Relaxed structures from a DFT study of Ir(CH3C(O)CC(CH3)O)(acac)2 adsorbed on Ir(111) precovered with 23.6 B per nm²

They can include metastable forms and reference structures, such as a clean host or a free molecule. Learned potentials proposed many of the starting structures, and made any amorphous part.

A slab (B38C15H20Ir151O6), relaxed in rev-vdW-DF2 with the first 100 atoms held:
230
Lattice="13.643 0 0 -6.8215 11.8152 0 0 0 32.5" pbc="T T F"
Ir 1.364 0.788 6
Ir 4.093 0.788 6
Ir 6.821 0.788 6
Ir 9.55 0.788 6
Ir 12.279 0.788 6
Ir 0 3.151 6
Ir 2.729 3.151 6
Ir 5.457 3.151 6
Ir 8.186 3.151 6
Ir 10.914 3.151 6
Ir -1.364 5.514 6
Ir 1.364 5.514 6
Ir 4.093 5.514 6
Ir 6.822 5.514 6
Ir 9.55 5.514 6
Ir -2.729 7.877 6
Ir 0 7.877 6
Ir 2.729 7.877 6
Ir 5.457 7.877 6
Ir 8.186 7.877 6
Ir -4.093 10.24 6
Ir -1.364 10.24 6
Ir 1.364 10.24 6
Ir 4.093 10.24 6
Ir 6.822 10.24 6
Ir 0 0 8.228
Ir 2.729 0 8.228
Ir 5.457 0 8.228
Ir 8.186 0 8.228
Ir 10.914 0 8.228
Ir -1.364 2.363 8.228
Ir 1.364 2.363 8.228
Ir 4.093 2.363 8.228
Ir 6.822 2.363 8.228
Ir 9.55 2.363 8.228
Ir -2.729 4.726 8.228
Ir 0 4.726 8.228
Ir 2.729 4.726 8.228
Ir 5.457 4.726 8.228
Ir 8.186 4.726 8.228
Ir -4.093 7.089 8.228
Ir -1.364 7.089 8.228
Ir 1.364 7.089 8.228
Ir 4.093 7.089 8.228
Ir 6.821 7.089 8.228
Ir -5.457 9.452 8.228
Ir -2.729 9.452 8.228
Ir 0 9.452 8.228
Ir 2.729 9.452 8.228
Ir 5.457 9.452 8.228
Ir 0 1.575 10.456
Ir 2.729 1.575 10.456
Ir 5.457 1.575 10.456
Ir 8.186 1.575 10.456
Ir 10.914 1.575 10.456
Ir -1.364 3.938 10.456
Ir 1.364 3.938 10.456
Ir 4.093 3.938 10.456
Ir 6.822 3.938 10.456
Ir 9.55 3.938 10.456
Ir -2.729 6.301 10.456
Ir 0 6.301 10.456
Ir 2.729 6.301 10.456
Ir 5.457 6.301 10.456
Ir 8.186 6.301 10.456
Ir -4.093 8.665 10.456
Ir -1.364 8.665 10.456
Ir 1.364 8.665 10.456
Ir 4.093 8.665 10.456
Ir 6.821 8.665 10.456
Ir -5.457 11.027 10.456
Ir -2.729 11.027 10.456
Ir 0 11.027 10.456
Ir 2.729 11.027 10.456
Ir 5.457 11.027 10.456
Ir 1.364 0.788 12.684
Ir 4.093 0.788 12.684
Ir 6.821 0.788 12.684
Ir 9.55 0.788 12.684
Ir 12.279 0.788 12.684
Ir 0 3.151 12.684
Ir 2.729 3.151 12.684
Ir 5.457 3.151 12.684
Ir 8.186 3.151 12.684
Ir 10.914 3.151 12.684
Ir -1.364 5.514 12.684
Ir 1.364 5.514 12.684
Ir 4.093 5.514 12.684
Ir 6.822 5.514 12.684
Ir 9.55 5.514 12.684
Ir -2.729 7.877 12.684
Ir 0 7.877 12.684
Ir 2.729 7.877 12.684
Ir 5.457 7.877 12.684
Ir 8.186 7.877 12.684
Ir -4.093 10.24 12.684
Ir -1.364 10.24 12.684
Ir 1.364 10.24 12.684
Ir 4.093 10.24 12.684
Ir 6.822 10.24 12.684
Ir 0.011 0.006 14.92
Ir 2.722 0.014 14.933
Ir 5.462 0.003 14.897
Ir 10.908 0.004 14.878
Ir 9.544 2.338 14.88
Ir 1.353 2.357 14.918
Ir 4.079 2.376 14.925
Ir 6.799 2.369 14.885
Ir 12.277 2.361 14.914
Ir -2.698 4.724 14.871
Ir -0.002 4.722 14.89
Ir 2.727 4.737 14.9
Ir 5.475 4.747 14.931
Ir 8.186 4.736 14.906
Ir -1.347 7.084 14.864
Ir 1.37 7.106 14.925
Ir 4.098 7.083 14.921
Ir 6.818 7.074 14.9
Ir 9.55 7.082 14.899
Ir 5.45 9.44 14.864
Ir -5.462 9.463 14.873
Ir -2.724 9.473 14.872
Ir 0.013 9.468 14.923
Ir 2.721 9.453 14.906
Ir 1.346 11.813 14.912
Ir 9.554 3.92 17.028
Ir 6.789 8.645 17.044
Ir -1.366 8.652 17.043
Ir 5.409 1.591 17.131
Ir 10.883 1.57 17.131
Ir 1.361 3.898 17.147
Ir -2.696 6.312 17.087
Ir 2.701 6.306 17.149
Ir -4.067 8.619 17.122
Ir 5.421 10.969 17.072
Ir 2.73 11.061 17.09
Ir 8.174 1.602 17.172
Ir 4.022 3.937 17.209
Ir 0.002 6.322 17.219
Ir 4.078 8.661 17.21
Ir -2.758 10.99 17.223
Ir 2.685 1.57 17.291
Ir -1.437 3.949 17.332
Ir -5.454 11.005 17.337
Ir -0.017 1.508 17.358
Ir 6.842 3.978 17.391
Ir 8.225 6.251 17.394
Ir 5.459 6.279 17.5
Ir 1.366 8.669 17.47
Ir 0.046 11.013 17.512
B 5.371 0.055 18.616
B 8.17 7.979 18.571
B 6.637 11.595 18.614
B 8.413 0.154 18.727
B 6.647 2.284 18.653
B 5.292 4.362 18.745
B 12.127 2.188 18.793
B -0.095 3.172 18.838
B 2.675 3.336 18.774
B -2.923 9.314 18.815
B -0.183 9.313 18.765
B 8.55 3.526 18.861
B 9.635 4.96 18.876
B -0.536 5.131 18.946
B -1.445 6.803 18.893
B 3.83 7.199 18.872
B -4.973 9.542 18.922
B -2.354 5.289 18.96
B 2.058 7.256 19.032
B 2.946 8.72 19.039
B 3.679 0.389 19.096
B 1.198 5.86 19.064
B -3.955 10.806 19.115
B 7.908 5.108 19.242
B 6.942 6.981 19.244
B 3.255 11.476 19.162
B 1.091 4.211 19.34
B -1.526 8.46 19.303
B 7.01 8.796 19.334
B 5.826 9.95 19.302
B 4.07 9.956 19.282
B 5.008 11.413 19.285
B 10.986 1.142 19.419
B 4.903 1.465 19.445
B 8.207 1.987 19.443
B 5.118 6.467 19.581
B 3.098 1.966 19.692
B 9.332 0.897 20.092
O 5.396 4.106 20.147
C 7.159 5.836 20.441
H -3.977 7.054 20.409
Ir 6.309 2.237 20.687
C 5.692 5.474 20.704
O 2.28 1.761 20.841
H -5.993 11.285 21.11
O 6.734 0.348 21.32
C 9.22 7.103 21.411
H 1.925 9.801 21.441
C 8.052 6.164 21.613
H 8.868 8.139 21.564
H 0.054 0.945 21.693
C 1.033 11.714 21.7
C 9.072 0.709 21.75
H 0.16 9.759 21.757
C 0.861 0.228 21.912
C 2.181 0.926 21.859
H 10.936 2.806 21.983
H 4.005 5.396 22
C 1.101 10.258 22.019
C 5.089 5.565 22.083
H 9.912 0.161 22.199
O 4.768 2.289 22.189
O 7.936 2.792 22.2
H -3.651 6.889 22.162
C 8.968 2.108 22.276
H 5.26 6.572 22.492
O 7.835 5.701 22.727
C 3.132 0.727 22.84
C 10.22 2.721 22.822
H 5.532 4.838 22.775
H -6.135 11.549 22.875
C 4.41 1.343 22.95
H 1.337 10.114 23.086
H 10.004 3.718 23.224
H 2.867 0.008 23.617
H 10.688 2.079 23.582
H -1.253 11.607 23.903
C 5.337 0.861 24.039
H 6.263 1.448 24.036
H 4.848 0.961 25.021

A slab (B38C15H20Ir151O6), relaxed in rev-vdW-DF2 with the first 100 atoms held:
230
Lattice="13.643 0 0 -6.8215 11.8152 0 0 0 32.5" pbc="T T F"
Ir 1.364 0.788 6
Ir 4.093 0.788 6
Ir 6.821 0.788 6
Ir 9.55 0.788 6
Ir 12.279 0.788 6
Ir 0 3.151 6
Ir 2.729 3.151 6
Ir 5.457 3.151 6
Ir 8.186 3.151 6
Ir 10.914 3.151 6
Ir -1.364 5.514 6
Ir 1.364 5.514 6
Ir 4.093 5.514 6
Ir 6.822 5.514 6
Ir 9.55 5.514 6
Ir -2.729 7.877 6
Ir 0 7.877 6
Ir 2.729 7.877 6
Ir 5.457 7.877 6
Ir 8.186 7.877 6
Ir -4.093 10.24 6
Ir -1.364 10.24 6
Ir 1.364 10.24 6
Ir 4.093 10.24 6
Ir 6.822 10.24 6
Ir 0 0 8.228
Ir 2.729 0 8.228
Ir 5.457 0 8.228
Ir 8.186 0 8.228
Ir 10.914 0 8.228
Ir -1.364 2.363 8.228
Ir 1.364 2.363 8.228
Ir 4.093 2.363 8.228
Ir 6.822 2.363 8.228
Ir 9.55 2.363 8.228
Ir -2.729 4.726 8.228
Ir 0 4.726 8.228
Ir 2.729 4.726 8.228
Ir 5.457 4.726 8.228
Ir 8.186 4.726 8.228
Ir -4.093 7.089 8.228
Ir -1.364 7.089 8.228
Ir 1.364 7.089 8.228
Ir 4.093 7.089 8.228
Ir 6.821 7.089 8.228
Ir -5.457 9.452 8.228
Ir -2.729 9.452 8.228
Ir 0 9.452 8.228
Ir 2.729 9.452 8.228
Ir 5.457 9.452 8.228
Ir 0 1.575 10.456
Ir 2.729 1.575 10.456
Ir 5.457 1.575 10.456
Ir 8.186 1.575 10.456
Ir 10.914 1.575 10.456
Ir -1.364 3.938 10.456
Ir 1.364 3.938 10.456
Ir 4.093 3.938 10.456
Ir 6.822 3.938 10.456
Ir 9.55 3.938 10.456
Ir -2.729 6.301 10.456
Ir 0 6.301 10.456
Ir 2.729 6.301 10.456
Ir 5.457 6.301 10.456
Ir 8.186 6.301 10.456
Ir -4.093 8.665 10.456
Ir -1.364 8.665 10.456
Ir 1.364 8.665 10.456
Ir 4.093 8.665 10.456
Ir 6.821 8.665 10.456
Ir -5.457 11.027 10.456
Ir -2.729 11.027 10.456
Ir 0 11.027 10.456
Ir 2.729 11.027 10.456
Ir 5.457 11.027 10.456
Ir 1.364 0.788 12.684
Ir 4.093 0.788 12.684
Ir 6.821 0.788 12.684
Ir 9.55 0.788 12.684
Ir 12.279 0.788 12.684
Ir 0 3.151 12.684
Ir 2.729 3.151 12.684
Ir 5.457 3.151 12.684
Ir 8.186 3.151 12.684
Ir 10.914 3.151 12.684
Ir -1.364 5.514 12.684
Ir 1.364 5.514 12.684
Ir 4.093 5.514 12.684
Ir 6.822 5.514 12.684
Ir 9.55 5.514 12.684
Ir -2.729 7.877 12.684
Ir 0 7.877 12.684
Ir 2.729 7.877 12.684
Ir 5.457 7.877 12.684
Ir 8.186 7.877 12.684
Ir -4.093 10.24 12.684
Ir -1.364 10.24 12.684
Ir 1.364 10.24 12.684
Ir 4.093 10.24 12.684
Ir 6.822 10.24 12.684
Ir 0.01 0.01 14.927
Ir 2.724 0.007 14.916
Ir 5.461 0.004 14.918
Ir 10.909 0.011 14.872
Ir 9.552 2.344 14.87
Ir -1.361 2.371 14.922
Ir 4.095 2.364 14.919
Ir 6.801 2.363 14.898
Ir -2.701 4.718 14.872
Ir -0.004 4.725 14.914
Ir 2.715 4.736 14.913
Ir 5.489 4.74 14.908
Ir 8.186 4.735 14.898
Ir -1.35 7.084 14.859
Ir 1.361 7.1 14.918
Ir 4.098 7.085 14.923
Ir 6.811 7.075 14.896
Ir 9.538 7.085 14.888
Ir 2.717 9.447 14.899
Ir 5.445 9.443 14.859
Ir -2.73 9.475 14.87
Ir 0.008 9.464 14.924
Ir 8.176 9.466 14.868
Ir 1.344 11.811 14.886
Ir 1.357 2.369 14.976
Ir 9.554 3.918 17.036
Ir -1.39 8.645 17.035
Ir 6.772 8.655 17.038
Ir 10.872 1.567 17.132
Ir 4.055 3.952 17.115
Ir -2.734 6.32 17.056
Ir 2.703 6.324 17.121
Ir -4.092 8.626 17.114
Ir 5.405 10.972 17.069
Ir 2.711 11.056 17.064
Ir 2.686 1.549 17.223
Ir 5.445 1.606 17.228
Ir 8.179 1.587 17.156
Ir -0.02 6.311 17.23
Ir 4.062 8.671 17.224
Ir -2.784 10.993 17.234
Ir -0.035 1.513 17.386
Ir 1.39 3.921 17.394
Ir -1.437 3.957 17.38
Ir 6.849 3.974 17.395
Ir 8.199 6.271 17.356
Ir -5.472 11.018 17.354
Ir 5.443 6.282 17.47
Ir 1.341 8.663 17.463
Ir 0.011 11.002 17.467
B 5.374 0.016 18.631
B 2.971 3.142 18.625
B 8.134 7.973 18.571
B 6.608 11.6 18.622
B 8.352 0.09 18.654
B 5.263 4.399 18.696
B -0.218 9.317 18.748
B 12.05 2.208 18.8
B 6.904 2.35 18.755
B 8.49 3.517 18.828
B -1.56 6.896 18.835
B -2.994 9.338 18.832
B -0.108 3.063 18.908
B 9.534 4.991 18.868
B -2.482 5.33 18.939
B 3.786 7.207 18.875
B -4.992 9.527 18.918
B -0.763 5.312 19.018
B 2.024 7.223 18.998
B 2.89 8.717 19.04
B 1.119 5.834 19.067
B -4.005 10.804 19.132
B 3.218 11.503 19.102
B 3.748 0.283 19.243
B 7.836 5.143 19.196
B 6.895 6.997 19.264
B -1.589 8.522 19.298
B 6.972 8.799 19.328
B 4.015 9.963 19.261
B 5.783 9.951 19.28
B 4.973 11.415 19.292
B 10.937 1.135 19.414
B 4.898 1.459 19.407
B 0.668 4.347 19.475
B 5.098 6.513 19.56
B 3.115 1.884 19.662
B 9.238 0.87 20.03
B 8.34 2.341 20.05
O 5.297 4.139 20.101
C 7.105 5.819 20.428
H -4.028 7.052 20.561
O 2.137 1.742 20.702
Ir 6.191 2.321 20.703
C 5.629 5.491 20.672
H -6.341 11.441 21.268
O 6.707 0.479 21.411
H 1.787 9.791 21.375
O 8.674 2.901 21.472
C 9.098 7.063 21.532
H -0.137 1.246 21.591
C 7.997 6.034 21.619
H 8.658 8.07 21.648
H 0.011 9.841 21.622
C 0.99 11.745 21.694
C 9.119 0.611 21.753
C 1.976 1.042 21.8
C 0.591 0.496 21.939
C 0.969 10.271 21.94
H 3.936 5.465 21.968
C 5.025 5.602 22.049
O 4.602 2.334 22.138
C 9.176 1.997 22.23
H 3.051 11.777 22.219
H -3.818 6.895 22.337
H 5.221 6.61 22.447
O 7.82 5.397 22.655
C 2.922 0.824 22.792
H 5.445 4.871 22.75
C 4.21 1.399 22.906
H 0.366 0.183 22.966
H 1.146 10.065 23.009
H 10.965 2.394 23.272
C 9.876 2.434 23.46
H 2.608 0.164 23.601
H 9.6 3.468 23.7
H -1.37 11.702 23.799
C 5.116 0.914 24.013
H 5.99 1.571 24.1
H 9.669 1.76 24.303
H 4.579 0.889 24.972

A slab (B38Ir150), relaxed in rev-vdW-DF2 with the first 100 atoms held:
188
Lattice="13.643 0 0 -6.8215 11.8152 0 0 0 32.5" pbc="T T F"
Ir 1.364 0.788 6
Ir 4.093 0.788 6
Ir 6.821 0.788 6
Ir 9.55 0.788 6
Ir 12.279 0.788 6
Ir 0 3.151 6
Ir 2.729 3.151 6
Ir 5.457 3.151 6
Ir 8.186 3.151 6
Ir 10.914 3.151 6
Ir -1.364 5.514 6
Ir 1.364 5.514 6
Ir 4.093 5.514 6
Ir 6.822 5.514 6
Ir 9.55 5.514 6
Ir -2.729 7.877 6
Ir 0 7.877 6
Ir 2.729 7.877 6
Ir 5.457 7.877 6
Ir 8.186 7.877 6
Ir -4.093 10.24 6
Ir -1.364 10.24 6
Ir 1.364 10.24 6
Ir 4.093 10.24 6
Ir 6.822 10.24 6
Ir 0 0 8.228
Ir 2.729 0 8.228
Ir 5.457 0 8.228
Ir 8.186 0 8.228
Ir 10.914 0 8.228
Ir -1.364 2.363 8.228
Ir 1.364 2.363 8.228
Ir 4.093 2.363 8.228
Ir 6.822 2.363 8.228
Ir 9.55 2.363 8.228
Ir -2.729 4.726 8.228
Ir 0 4.726 8.228
Ir 2.729 4.726 8.228
Ir 5.457 4.726 8.228
Ir 8.186 4.726 8.228
Ir -4.093 7.089 8.228
Ir -1.364 7.089 8.228
Ir 1.364 7.089 8.228
Ir 4.093 7.089 8.228
Ir 6.821 7.089 8.228
Ir -5.457 9.452 8.228
Ir -2.729 9.452 8.228
Ir 0 9.452 8.228
Ir 2.729 9.452 8.228
Ir 5.457 9.452 8.228
Ir 0 1.575 10.456
Ir 2.729 1.575 10.456
Ir 5.457 1.575 10.456
Ir 8.186 1.575 10.456
Ir 10.914 1.575 10.456
Ir -1.364 3.938 10.456
Ir 1.364 3.938 10.456
Ir 4.093 3.938 10.456
Ir 6.822 3.938 10.456
Ir 9.55 3.938 10.456
Ir -2.729 6.301 10.456
Ir 0 6.301 10.456
Ir 2.729 6.301 10.456
Ir 5.457 6.301 10.456
Ir 8.186 6.301 10.456
Ir -4.093 8.665 10.456
Ir -1.364 8.665 10.456
Ir 1.364 8.665 10.456
Ir 4.093 8.665 10.456
Ir 6.821 8.665 10.456
Ir -5.457 11.027 10.456
Ir -2.729 11.027 10.456
Ir 0 11.027 10.456
Ir 2.729 11.027 10.456
Ir 5.457 11.027 10.456
Ir 1.364 0.788 12.684
Ir 4.093 0.788 12.684
Ir 6.821 0.788 12.684
Ir 9.55 0.788 12.684
Ir 12.279 0.788 12.684
Ir 0 3.151 12.684
Ir 2.729 3.151 12.684
Ir 5.457 3.151 12.684
Ir 8.186 3.151 12.684
Ir 10.914 3.151 12.684
Ir -1.364 5.514 12.684
Ir 1.364 5.514 12.684
Ir 4.093 5.514 12.684
Ir 6.822 5.514 12.684
Ir 9.55 5.514 12.684
Ir -2.729 7.877 12.684
Ir 0 7.877 12.684
Ir 2.729 7.877 12.684
Ir 5.457 7.877 12.684
Ir 8.186 7.877 12.684
Ir -4.093 10.24 12.684
Ir -1.364 10.24 12.684
Ir 1.364 10.24 12.684
Ir 4.093 10.24 12.684
Ir 6.822 10.24 12.684
Ir 0.014 0.006 14.927
Ir 2.724 0.004 14.94
Ir 5.476 0.007 14.903
Ir 10.918 0.015 14.872
Ir 1.358 2.364 14.926
Ir 4.087 2.364 14.902
Ir 6.826 2.366 14.894
Ir 9.538 2.355 14.9
Ir 12.278 2.36 14.912
Ir -2.723 4.715 14.91
Ir -0.012 4.723 14.884
Ir 2.728 4.717 14.913
Ir 5.458 4.723 14.919
Ir 8.184 4.712 14.903
Ir -4.088 7.092 14.887
Ir -1.348 7.088 14.857
Ir 1.371 7.104 14.92
Ir 4.087 7.088 14.881
Ir 6.832 7.076 14.898
Ir 2.723 9.447 14.89
Ir 5.465 9.448 14.878
Ir -5.456 9.463 14.89
Ir -2.721 9.476 14.883
Ir 0.015 9.467 14.918
Ir 1.361 11.812 14.893
Ir -1.366 8.648 17.033
Ir 5.475 1.636 17.08
Ir 10.894 1.585 17.102
Ir 1.336 3.907 17.148
Ir 9.473 3.937 17.142
Ir -2.699 6.33 17.09
Ir 2.694 6.292 17.148
Ir 5.425 6.338 17.095
Ir 6.806 8.658 17.1
Ir 2.751 11.042 17.05
Ir 5.434 10.977 17.098
Ir 2.711 1.577 17.226
Ir 0 6.332 17.212
Ir 8.238 6.327 17.22
Ir -4.057 8.648 17.176
Ir 4.082 8.673 17.159
Ir -1.478 3.976 17.347
Ir 4.019 3.956 17.343
Ir -2.715 11.017 17.266
Ir -0.002 1.519 17.354
Ir 8.188 1.61 17.357
Ir 6.776 4.028 17.423
Ir -5.423 11.021 17.384
Ir 0.042 10.986 17.438
Ir 1.394 8.652 17.478
B 5.48 0.11 18.607
B 6.659 11.621 18.639
B 1.558 11.74 18.641
B 5.292 4.857 18.701
B 8.162 7.938 18.676
B -0.161 9.309 18.745
B 12.123 2.223 18.756
B 6.633 2.402 18.831
B -0.095 3.19 18.807
B 9.66 5.181 18.832
B 3.942 7.132 18.783
B -1.423 6.898 18.855
B -2.958 9.423 18.904
B 3.715 2.404 18.988
B 2.469 3.49 18.978
B -0.519 5.153 18.954
B -2.322 5.384 18.994
B 1.203 5.905 19.026
B 2.149 7.247 19.048
B -4.883 9.567 18.972
B 3.766 0.583 19.103
B 8.286 4.049 19.107
B 3.065 8.676 19.06
B -3.938 10.987 19.116
B 3.232 11.49 19.147
B 7.922 5.722 19.207
B 10.993 1.157 19.346
B 5.187 1.604 19.33
B -1.543 8.542 19.305
B 4.085 9.981 19.328
B 5.006 11.441 19.31
B 1.025 4.252 19.418
B 5.314 6.371 19.375
B 7.038 8.835 19.424
B 5.871 10.023 19.356
B 9.278 1.15 19.532
B 8.264 2.423 19.5
B 6.881 7.036 19.541
